Relaxed structures: amorphous Ge45Si10As8Te37

A learned potential made each cell by melting and quenching, and DFT then relaxed it at 0 K.

A cell of the glass, with its volume free (8 As, 45 Ge, 10 Si and 37 Te atoms), relaxed in r2SCAN+rVV10:
100
Lattice="14.1877 0 0 0 14.1877 0 0 0 14.1877" pbc="T T T"
Te 1.022 5.157 0.101
Ge 3.581 3.447 0.373
Te 3.535 7.827 0.415
Te 13.31 8.91 0.445
Te 6.227 2.04 0.664
Te 13.126 1.68 0.84
Ge 11.236 10.407 0.999
Ge 0.541 12.261 0.997
Si 8.493 3.065 1.232
Si 1.145 0.426 1.265
Si 3.925 10.136 1.42
Ge 7.791 10.678 1.363
Si 13.885 3.824 1.829
Te 8.377 5.542 1.778
Ge 8.812 12.93 1.806
Ge 5.66 6.146 2.026
Ge 1.883 6.668 2.14
Te 9.444 8.907 2.268
Te 11.97 5.367 2.381
Te 11.341 12.778 2.388
Ge 0.696 8.805 2.644
Ge 1.966 10.975 2.579
Ge 5.879 10.198 2.817
As 2.524 1.45 2.962
As 9.316 2.257 3.357
Ge 8.047 0.135 3.697
Ge 0.978 3.188 3.732
Si 5.838 7.967 3.789
As 5.608 0.154 3.873
Te 5.164 4.44 4.107
Ge 2.283 5.25 4.232
Ge 7.856 4.197 4.276
Ge 11.858 0.711 4.361
Ge 5.176 11.919 4.433
Te 3.501 8.371 4.786
Te 13.428 8.643 4.776
Te 13.774 12.955 4.798
Ge 2.098 13.844 4.755
Ge 2.749 11.419 4.954
Te 12.194 4.635 5.247
Ge 13.503 2.346 5.368
Ge 0.178 6.245 5.367
Te 9.774 10.928 5.577
Te 9.139 6.109 5.699
Si 8.877 13.331 5.789
Ge 7.02 7.557 5.89
Si 5.781 0.677 6.199
As 10.593 0.547 6.547
Si 6.105 11.401 6.592
Ge 3.418 0.823 6.842
Te 7.14 2.777 6.848
Ge 7.79 9.737 6.839
Te 2.849 3.369 6.863
Ge 11.9 12.667 7.161
Ge 3.739 8.294 7.44
As 7.135 13.339 7.469
Ge 5.119 4.202 7.833
Ge 5.649 6.708 7.861
Te 0.278 6.029 7.972
Te 0.147 10.114 8.003
Ge 13.868 2.716 8.104
Te 4.338 10.732 8.3
Te 14.098 14.135 8.378
Si 1.586 8.12 8.518
As 10.659 8.705 9.211
Ge 8.256 9.253 9.227
Te 3.888 0.441 9.571
Te 10.265 12.666 9.574
Te 11.429 2.597 9.666
As 9.005 5.352 9.849
Ge 7.202 7.096 9.824
Ge 5.027 2.874 10.042
Ge 12.231 0.123 10.282
Te 1.232 3.566 10.493
Ge 13.891 10.524 10.535
Te 7.408 1.905 10.693
Te 2.782 8.05 10.7
Ge 11.421 10.524 10.701
Te 6.973 11.005 10.772
Si 10.404 7.003 10.878
Ge 1.536 0.939 10.983
Ge 0.967 12.559 11.217
Te 12.815 6.178 11.38
Ge 13.033 3.442 11.826
Ge 8.152 4.196 11.897
Te 4.228 4.44 12.066
Te 6.335 7.646 12.202
Ge 1.064 9.341 12.312
Te 12.993 13.307 12.643
Ge 6.348 0.319 12.757
Ge 10.404 9.94 12.884
Ge 8.247 11.037 13.05
As 9.736 7.592 13.083
Ge 1.921 11.562 13.257
Te 10.069 3.098 13.403
Ge 6.41 5.256 13.434
Te 8.907 13.632 13.392
Te 2.803 1.044 13.537
Te 4.516 11.481 13.567
Ge 11.934 6.617 13.967

A cell of the glass, with its volume free (8 As, 45 Ge, 10 Si and 37 Te atoms), relaxed in r2SCAN+rVV10:
100
Lattice="14.2313 0 0 0 14.2313 0 0 0 14.2313" pbc="T T T"
Te 5.558 1.113 -0.001
Te 13.61 13.997 0.152
Te 8.99 7.599 0.343
Ge 4.314 10.07 0.533
Si 8.149 5.249 0.577
Te 11.5 10.383 0.712
Ge 7.944 0.293 0.754
Ge 0.597 8.033 0.781
Ge 4.402 6.123 0.921
Ge 0.969 1.458 1.291
As 2.731 4.326 1.277
Ge 14.037 10.334 1.403
Ge 4.15 13.57 1.354
Te 13.019 6.388 1.514
Te 10.017 3.91 1.571
Si 7.579 12.323 1.696
As 6.432 5.416 2.248
Si 8.437 2.092 2.33
Te 2.835 7.899 2.279
Ge 2.714 0.655 2.83
Te 13.505 2.854 2.831
Ge 0.815 5.213 2.907
As 5.548 12.25 2.89
Ge 3.728 2.868 3.004
Ge 6.25 3.077 3.096
Te 7.218 8.962 3.193
As 9.418 12.094 3.285
Te 10.964 8.432 3.696
Ge 13.868 11.035 3.884
As 9.806 1.306 4.076
Te 2.204 11.531 4.057
As 6.127 0.013 4.179
Ge 4.747 9.626 4.253
Ge 7.399 6.492 4.412
Te 12.628 13.299 4.365
Si 9.105 10.036 4.496
Si 8.412 13.746 4.687
Si 2.342 13.898 5.002
Te 2.56 3.777 5.223
Te 4.834 6.887 5.33
Ge 12.926 9.149 5.347
Ge 0.044 2.835 5.388
Te 10.768 4.687 5.519
Te 0.426 7.154 5.488
Ge 0.18 0.36 5.685
Si 9.112 2.84 5.74
Te 6.669 3.488 5.697
Ge 5.914 13.658 6.609
Te 4.986 11.114 6.682
Si 8.929 9.929 6.871
As 8.359 13.558 7.09
Ge 3.601 0.134 7.241
Ge 12.559 3.858 7.28
Te 9.874 7.709 7.618
Si 9.166 1.577 7.717
Ge 12.024 9.203 7.714
Te 0.924 10.843 7.66
Ge 5.494 7.546 7.754
Ge 1.298 8.225 7.751
Te 10.695 11.521 7.761
Ge 6.766 9.7 7.948
Te 3.866 2.552 8.339
Te 0.322 14.103 8.259
Te 11.548 1.628 8.425
Ge 3.308 7.529 8.979
Te 6.862 5.794 9.118
Ge 13.528 7.744 9.145
Ge 1.312 2.205 9.348
Ge 12.378 5.466 9.319
Ge 3.237 13.232 9.438
Te 7.832 2.446 9.656
Si 2.134 11.165 9.856
Te 5.786 13.432 10.085
Ge 0.235 4.366 10.324
Ge 3.807 9.512 10.391
Ge 6.284 9.861 10.37
Ge 2.007 6.074 10.633
Ge 5.004 1.712 10.816
Te 12.61 12.799 10.905
Ge 6.836 7.509 11.099
Te 9.98 9.935 11.095
Te 2.337 0.648 11.341
Ge 7.695 11.733 11.442
Te 13.585 8.87 11.591
Ge 0.435 11.332 11.635
Ge 9.584 3.045 11.717
Te 3.893 4.686 11.739
Te 10.901 5.599 11.675
Ge 9.147 7.579 11.989
Ge 1.424 7.474 12.703
Ge 3.484 8.831 12.718
Te 13.996 3.822 12.83
Te 7.277 4.04 12.8
Ge 4.992 6.861 12.757
Ge 11.018 11.795 12.797
Te 9.729 0.004 13.069
Ge 2.14 2.799 13.596
As 3.306 12.172 13.789
Te 7.058 10.806 13.933
Ge 0.902 11.927 14.081

A cell of the glass, with its volume free (8 As, 45 Ge, 10 Si and 37 Te atoms), relaxed in r2SCAN+rVV10:
100
Lattice="14.1356 0 0 0 14.1356 0 0 0 14.1356" pbc="T T T"
Ge 12.265 12.85 0.28
Ge 5.778 4.847 0.446
Te 6.482 11.243 0.406
Si 0.318 13.482 0.942
Ge 12.19 5.895 1.156
Ge 8.575 3.675 1.326
Te 7.169 7.653 1.338
Si 9.309 8.931 1.441
Te 10.698 1.914 1.725
Ge 13.165 3.371 1.652
Ge 1.643 11.631 1.849
Te 3.774 13.279 2.01
Te 1.54 5.016 2.063
Si 12.869 9.584 2.177
Ge 2.582 2.532 2.275
Ge 4.483 10.653 2.283
Ge 11.59 11.607 2.299
Te 7.19 0.795 2.483
As 11.223 7.855 2.516
Ge 7.504 12.352 2.642
Te 0.324 1.076 2.799
Si 9.396 10.857 2.768
Te 9.182 5.137 3.514
Te 5.011 4.854 3.758
Te 0.595 9.076 3.823
As 5.98 11.409 4.349
Te 13.299 4.295 4.426
Te 12.406 12.885 4.408
Ge 3.744 2.658 4.48
Ge 7.905 1.8 5.037
Ge 11.14 2.7 5.049
Ge 11.018 8.184 5.031
Si 9.516 10.087 4.964
Ge 7.237 4.323 5.142
As 6.248 7.874 5.271
Te 2.247 12.979 5.399
Ge 5.519 1.236 5.725
Ge 1.574 3.505 5.655
As 2.158 5.891 5.828
Si 7.299 9.946 5.75
Ge 4.827 12.985 5.891
Ge 13.291 8.63 5.993
Ge 10.546 11.959 6.041
Si 7.635 6.329 6.529
Ge 10.033 6.542 6.593
Te 12.551 1.085 6.659
Te 8.61 13.602 6.67
Ge 11.045 4.296 6.982
Ge 0.091 6.494 7.061
Te 2.734 9.298 7.138
Si 4.823 7.869 7.192
As 4.089 5.623 7.44
Ge 0.335 2.55 7.66
Ge 13.737 10.644 7.682
Ge 1.593 12.404 7.875
As 7.361 10.597 8.041
Ge 5.213 11.936 8.11
Te 5.082 1.963 8.217
Si 13.144 4.597 8.165
Te 9.119 3.149 8.42
Te 11.44 11.638 8.445
Ge 10.196 0.641 8.614
As 7.072 6.278 8.843
Ge 1.333 7.648 8.822
Te 10.689 7.816 8.805
Si 6.369 8.548 8.81
Te 0.975 0.462 9.253
Ge 3.199 11.035 9.345
Ge 5.767 13.895 9.503
Ge 3.108 6.138 9.653
Ge 8.101 0.196 10.056
Te 2.568 3.61 10.088
Te 14.065 9.421 10.082
Ge 9.108 6.338 10.317
Te 12.917 5.502 10.537
Ge 9.896 3.638 11.125
Te 5.752 9.186 11.189
Te 8.758 12.073 11.232
Te 11.765 1.43 11.426
Ge 4.714 6.823 11.436
Ge 0.77 12.073 11.574
Te 4.256 13.27 11.557
Ge 0.624 4.053 11.778
Te 6.284 4.788 11.837
Te 7.845 1.938 12.129
As 12.598 11.347 12.503
Ge 8.303 7.258 12.732
Te 1.25 0.425 13.026
Ge 13.561 2.383 13.205
Te 10.12 9.266 13.261
Ge 8.353 13.627 13.337
Te 13.757 7.13 13.49
Te 2.066 10.525 13.5
Ge 10.656 0.414 13.679
Ge 2.18 4.868 13.671
Te 10.041 5.258 13.734
Te 3.807 6.939 13.92
Ge 5.595 13.799 13.907
Ge 13.688 9.676 13.99
Te 3.923 2.748 14.066

A cell of the glass, with its volume free (8 As, 45 Ge, 10 Si and 37 Te atoms), relaxed in r2SCAN+rVV10:
100
Lattice="14.2495 0 0 0 14.2495 0 0 0 14.2495" pbc="T T T"
Te 2.346 10.834 0.026
Te 14.044 7.393 0.295
Ge 2.357 8.141 0.253
Te 12.389 11.251 0.641
Ge 5.756 11.434 0.887
Te 12.76 3.185 1
Te 8.233 5.381 0.999
Te 5.871 8.625 1.02
Ge 4.161 5.152 1.17
Ge 10.294 0.275 1.681
Ge 7.409 3.015 1.688
Ge 0.39 13.837 2.143
Te 8.117 10.837 2.21
Ge 0.567 11.228 2.209
Ge 12.527 0.915 2.324
Ge 3.693 7.406 2.282
Te 5.018 3.184 2.765
Ge 9.143 1.965 3.034
Ge 13.453 9.154 3.081
Ge 9.54 12.749 3.171
Te 1.265 5.12 3.437
Te 1.899 1.172 3.673
Te 3.432 11.585 3.734
As 10.705 3.742 3.75
Te 10.453 8.388 4.189
Te 6.365 6.896 4.332
Ge 0.595 7.489 4.546
Ge 12.082 1.821 4.608
Te 8.241 0.231 4.783
Te 13.584 11.07 5.031
Ge 11.155 11.997 4.965
Ge 6.244 4.377 5.187
As 8.928 4.529 5.303
As 3.04 7.533 5.328
Ge 0.121 2.062 5.398
Ge 8.702 7.001 5.507
Ge 3.656 9.885 5.67
Ge 0.707 4.38 5.894
Ge 9.58 10.293 5.942
Ge 2.771 13.29 5.962
Ge 11.691 14.11 6.141
Te 13.197 6.263 6.282
Te 6.191 10.024 6.366
Te 3.895 2.518 7.137
Te 14.202 0.186 7.177
Te 5.166 13.702 7.481
Ge 9.323 3.873 7.587
Te 2.152 11.013 7.558
Ge 2.385 4.61 7.669
Ge 2.89 6.989 7.724
Te 11.137 9.058 7.862
As 7.86 1.95 8.008
As 6.328 5.512 7.954
Ge 8.846 7.761 7.985
Te 11.781 3.314 8.082
Te 8.759 12.64 8.344
Si 11.054 13.695 8.424
Si 5.876 3.256 8.572
Si 5.652 9.232 8.705
Si 8.519 5.614 8.96
Te 0.882 8.036 9.145
As 4.825 7.051 9.25
Te 12.823 11.904 9.2
Si 3.873 10.671 9.44
Si 11.037 1.45 9.651
As 7.781 9.221 9.777
Ge 4.272 13.008 9.848
Te 1.384 4.125 10.107
Ge 10.5 10.579 10.075
As 8.773 1.898 10.329
Te 1.999 14.246 10.365
Te 11.918 6.421 10.645
Ge 8.169 13.782 10.661
Te 5.112 2.408 10.802
Ge 2.465 9.338 10.855
Ge 8.507 5.396 11.328
Ge 0.368 6.38 11.34
Te 12.821 1.896 11.403
Ge 0.035 12.742 11.372
Ge 3.51 5.015 11.623
Si 5.962 13.274 11.579
Si 7.642 7.679 11.655
Ge 11.485 8.839 11.679
Ge 6.893 3.721 12.216
Ge 0.789 10.536 12.167
Ge 3.26 7.505 12.266
Te 9.916 12.82 12.331
Te 6.158 10.935 12.388
Ge 10.468 5.493 12.947
Si 5.632 7.58 12.924
Ge 11.084 2.932 13.207
Ge 13.044 13.932 13.219
Te 9.385 8.634 13.293
Si 13.198 9.441 13.296
Te 5.387 0.347 13.695
Ge 9.743 0.842 13.655
Ge 7.494 1.887 13.765
Ge 5.971 5.362 13.808
Te 2.216 4.232 13.915
Te 1.342 0.234 14.038

A cell of the glass, with its volume free (8 As, 45 Ge, 10 Si and 37 Te atoms), relaxed in r2SCAN+rVV10:
100
Lattice="14.2252 0 0 0 14.2252 0 0 0 14.2252" pbc="T T T"
Ge 1.535 4.987 0.081
Ge 11.285 4.314 0.385
Si 10.908 9.73 0.637
Ge 5.181 3.491 0.895
Ge 3.781 5.543 0.983
As 9.8 1.001 1.055
Si 5.855 10.53 1.093
Ge 6.939 12.754 1.161
Si 9.352 12.916 1.349
Ge 12.881 2.669 1.446
As 13.059 9.8 1.527
As 11.41 6.455 1.567
Te 13.294 13.449 1.629
Ge 7.302 8.701 1.724
Ge 4.284 1.365 1.755
As 7.417 3.955 1.777
Te 2.974 12.474 1.787
Te 0.134 4.653 2.273
Ge 9.427 9.731 2.531
Ge 8.204 1.805 2.715
Ge 6.244 0.263 2.81
Ge 11.672 0.965 2.844
Ge 4.303 10.609 2.922
Ge 13.019 7.833 3.118
Ge 12.369 11.518 3.116
Te 2.535 8.711 3.198
Te 2.331 1.951 3.327
Ge 3.987 6.519 3.293
Si 10.001 6.037 3.443
Si 6.217 7.442 3.498
As 9.845 11.965 3.516
Ge 7.646 5.53 3.714
Ge 1.082 13.448 3.858
Ge 3.591 4.114 4.52
Te 10.561 8.337 4.503
Te 11.185 4.065 4.554
Si 9.021 2.667 4.831
Te 0.07 10.907 4.81
Ge 5.463 11.219 5.017
Ge 5.7 13.78 5.114
Te 13.487 0.643 5.497
Te 1.207 4.691 5.609
Te 6.59 8.862 5.594
Ge 3.161 13.825 5.561
As 7.619 4.29 5.795
Te 9.604 0.701 6.309
Ge 5.339 3.08 6.302
Te 3.488 11.325 6.767
Si 7.21 0.097 6.999
Ge 0.669 2.35 6.982
Te 11.237 11.762 7.047
Te 13.027 7.643 7.11
Ge 13.856 12.522 7.113
Te 4.796 5.629 7.221
Ge 2.237 6.636 7.324
Te 2.947 1.316 7.605
Te 12.523 3.109 8.092
Ge 11.426 9.505 8.261
Te 9.11 8.332 8.427
Te 7.541 12.236 8.357
Te 6.481 1.926 8.608
Te 10 4.329 8.872
Te 0.895 10.205 8.853
Ge 5.099 11.184 9.057
Te 1.384 5.223 9.538
Ge 13.454 6.692 9.503
Te 4.322 8.201 9.6
Te 13.366 13.577 9.921
Ge 4.38 5.523 10.048
Ge 13.725 2.055 10.234
Ge 9.239 2.136 10.262
Te 3.503 13.232 10.276
Te 7.216 5.695 10.356
Si 1.151 12.162 10.484
Ge 11.413 5.742 10.593
Si 13.858 8.808 10.574
As 11.731 9.86 10.705
Ge 10.2 7.888 10.86
Te 7.113 10.386 11.702
Te 3.606 2.503 11.76
Te 11.558 2.004 11.899
Ge 7.942 3.65 11.921
Ge 7.923 7.881 11.894
Ge 3.499 8.684 12.042
Ge 0.756 3.72 12.213
Ge 12.471 4.467 12.438
Si 1.118 8.984 12.359
Ge 5.934 2.584 12.935
Te 0.892 11.489 12.938
Ge 3.908 12.841 12.937
Te 4.735 6.601 13.013
Te 6.504 14.036 12.997
Ge 4.873 10.504 13.101
Te 10.459 11.853 13.558
Te 0.351 1.442 13.735
Ge 10.695 7.659 13.707
Ge 2.99 0.902 13.81
Te 0.22 7.341 14.032
Ge 8.826 4.666 14.061
As 8.314 7.149 14.19

A cell of the glass, with its volume free (8 As, 45 Ge, 10 Si and 37 Te atoms), relaxed in r2SCAN+rVV10:
100
Lattice="14.1928 0 0 0 14.1928 0 0 0 14.1928" pbc="T T T"
Te 13.806 7.226 0.22
Te 3.742 8.496 0.171
Si 4.649 0.293 0.282
Ge 12.377 11.478 0.527
Te 9.948 1.8 0.552
Te 7.648 8.027 0.571
Ge 11.481 3.956 0.844
Te 5.208 12.147 0.867
Ge 2.971 4.728 0.998
Si 1.951 6.933 1.044
Te 9.586 11.677 1.205
Ge 9.895 7.013 1.424
Ge 1.802 2.519 1.6
Te 13.24 13.833 1.754
Te 5.095 5.621 2.421
Te 4.515 1.586 2.486
Ge 12.775 10.202 2.639
Te 2.156 11.574 2.664
Ge 7.485 10.721 2.813
Ge 10.723 14.189 2.887
Ge 11.327 8.271 2.986
Te 8.891 5.268 3.159
Ge 11.335 4.318 3.313
Ge 1.842 7.613 3.326
Si 0.742 9.704 3.574
Te 0.889 3.572 3.931
Ge 4.178 7.592 4.087
Ge 12.367 6.349 4.248
Ge 5.327 9.837 4.17
As 11.863 11.943 4.261
Te 7.485 13.099 4.308
Ge 4.869 13.885 4.428
Si 0.569 5.989 4.516
Te 9.225 9.041 4.5
Te 11.687 2.04 4.666
Ge 4.637 4.103 4.676
Ge 3.691 11.646 4.792
Te 7.144 3.002 4.915
Te 1.144 0.109 5.175
Ge 13.757 12.317 5.811
Ge 0.309 9.979 5.896
Si 10.679 10.655 5.889
Ge 5.588 1.392 6.214
Te 4.799 6.289 6.243
Te 6.537 9.319 6.448
Si 11.645 6.836 6.457
Ge 12.329 9.118 6.728
Ge 7.175 11.872 6.67
Ge 10.065 2.334 6.887
Te 1.259 5.902 6.97
Ge 2.758 12.14 7.14
Te 3.632 2.678 7.444
Te 9.423 6.345 7.496
Te 2.318 9.431 7.463
Ge 9.481 12.079 7.506
Ge 0.527 1.082 7.69
Si 13.141 5.854 7.91
Ge 13.036 13.309 7.909
Ge 10.751 14.184 7.965
Te 7.34 1.115 8.119
As 5.195 12.26 8.092
Te 12.334 3.41 8.303
Si 12.653 9.165 9.079
Ge 4.838 9.976 9.104
Ge 3.95 1.242 9.637
Te 1.898 13.871 9.571
Si 5.836 13.954 9.602
Ge 9.163 11.141 9.784
Te 13.42 11.483 9.858
Ge 10.386 6.681 10.013
As 13.099 6.968 9.99
Te 3.585 7.042 10.184
Te 7.256 9.417 10.225
Ge 10.613 9.243 10.289
Si 10.527 0.348 10.417
Te 1.18 3.623 10.475
Ge 11.11 4.218 10.55
Te 9.169 2.467 10.777
Te 7.713 5.682 11.056
Te 3.534 11.215 11.23
As 12.723 0.546 11.495
As 9.301 12.799 11.605
Ge 3.394 2.515 11.74
Ge 13.066 3.064 11.712
Ge 6.825 13.224 11.699
Ge 2.546 8.844 11.987
Ge 2.065 5.7 12.103
Ge 5.432 6.753 12.229
Ge 14.191 9.033 12.384
Ge 5.944 10.996 12.688
Te 11.139 9.363 12.819
Te 6.435 1.32 13.012
As 4.226 4.531 13.046
Te 2.422 0.553 13.235
Ge 8.603 10.237 13.325
As 10.6 5.767 13.632
Te 0.6 11.305 13.599
Ge 8.093 5.193 13.656
Ge 12.356 1.057 13.92
As 13.64 3.175 14.132
